Relaxed structures: AlAs/Al0.6875Ga0.3125As on AlAs(110)

Each layer is strained to the substrate's lattice, and an alloy is one quasirandom cell.

A superlattice of the two layers (Al54As64Ga10), relaxed in r2SCAN:
128
Lattice="8.0115 0 0 0 11.33 0 0 0 32.0273" pbc="T T T"
As 2.002 4.249 1.002
As 6.01 4.249 1.003
Al 0 5.666 1.006
Al 4.006 5.664 1.005
As 2.003 9.915 1.005
As 6.008 9.915 1.004
Al 0 11.328 0.999
Al 4.006 11.328 1
As 0 1.415 3.003
As 4.006 1.415 3.004
Al 2.003 2.832 3.005
Al 6.009 2.832 3.005
As 0 7.081 3.007
As 4.006 7.081 3.005
Al 2.003 8.496 3.004
Al 6.009 8.496 3.004
Al 0 0 5.007
Al 4.006 0 5.007
As 2.003 4.248 5.007
As 6.009 4.248 5.008
Al 0 5.664 5.008
Al 4.006 5.664 5.007
As 2.003 9.914 5.006
As 6.009 9.914 5.006
As 0 1.416 7.009
As 4.006 1.416 7.01
Al 2.003 2.832 7.01
Al 6.009 2.832 7.01
As 0 7.082 7.01
As 4.006 7.082 7.009
Al 2.003 8.498 7.009
Al 6.009 8.498 7.009
Al 0 0 9.012
Al 4.006 0 9.012
As 2.003 4.249 9.012
As 6.009 4.249 9.012
Al 0 5.665 9.012
Al 4.006 5.665 9.012
As 2.003 9.914 9.012
As 6.009 9.914 9.012
As 0 1.416 11.015
As 4.006 1.416 11.014
Al 2.003 2.832 11.014
Al 6.009 2.832 11.014
As 0 7.082 11.015
As 4.006 7.081 11.015
Al 2.003 8.498 11.014
Al 6.009 8.498 11.015
Al 0 0 13.017
Al 4.006 0 13.017
As 2.003 4.248 13.017
As 6.009 4.248 13.017
Al 0 5.664 13.016
Al 4.006 5.665 13.017
As 2.003 9.914 13.017
As 6.009 9.914 13.018
As 0 1.415 15.021
As 4.006 1.416 15.019
Al 2.003 2.832 15.02
Al 6.009 2.832 15.019
As 0 7.081 15.018
As 4.006 7.081 15.02
Al 2.003 8.497 15.019
Al 6.009 8.496 15.02
Al 4.005 -0.001 17.022
As 2.002 4.249 17.022
As 6.01 4.247 17.021
Al 4.008 5.663 17.021
Al 8.01 5.665 17.019
As 2.004 9.914 17.022
As 6.008 9.914 17.021
Al 0.001 11.327 17.024
As 0 1.418 19.024
As 4.006 1.416 19.023
Al 2.004 2.833 19.024
Al 6.007 2.832 19.024
As 0.003 7.08 19.021
As 4.002 7.082 19.022
Al 2 8.499 19.024
Ga 6.009 8.496 19.027
Al 4.004 0.004 21.026
As 6.012 4.249 21.024
As 1.999 4.25 21.024
Ga 4.007 5.668 21.026
Al 8.01 5.67 21.022
As 2.006 9.914 21.023
As 6.005 9.916 21.027
Ga 0 11.326 21.028
As -0.001 1.419 23.028
As 4.007 1.417 23.026
Al 2.005 2.833 23.024
Al 6.007 2.833 23.024
As 0 7.078 23.026
As 4.006 7.08 23.029
Ga 2.002 8.498 23.025
Ga 6.011 8.497 23.026
As 2.001 4.249 25.026
As 6.011 4.248 25.025
Al 4.008 5.661 25.028
Al 8.01 5.666 25.027
As 2.004 9.915 25.029
As 6.008 9.916 25.027
Al 0.001 11.325 25.025
Al 4.005 11.328 25.025
As 0 1.417 27.025
As 4.006 1.415 27.026
Al 2.004 2.832 27.028
Al 6.007 2.832 27.028
As 0.003 7.08 27.026
As 4.002 7.082 27.025
Al 2 8.498 27.028
Ga 6.009 8.495 27.029
Al 4.004 0.004 29.03
As 6.012 4.249 29.029
As 1.999 4.25 29.028
Ga 4.007 5.667 29.028
Al 8.01 5.67 29.027
As 2.006 9.915 29.025
As 6.005 9.916 29.027
Ga 0 11.326 29.03
As 0 1.42 31.03
As 4.006 1.418 31.03
Al 2.005 2.833 31.027
Al 6.007 2.833 31.028
As 0 7.078 31.03
As 4.006 7.081 31.031
Ga 2.002 8.499 31.027
Ga 6.011 8.498 31.026
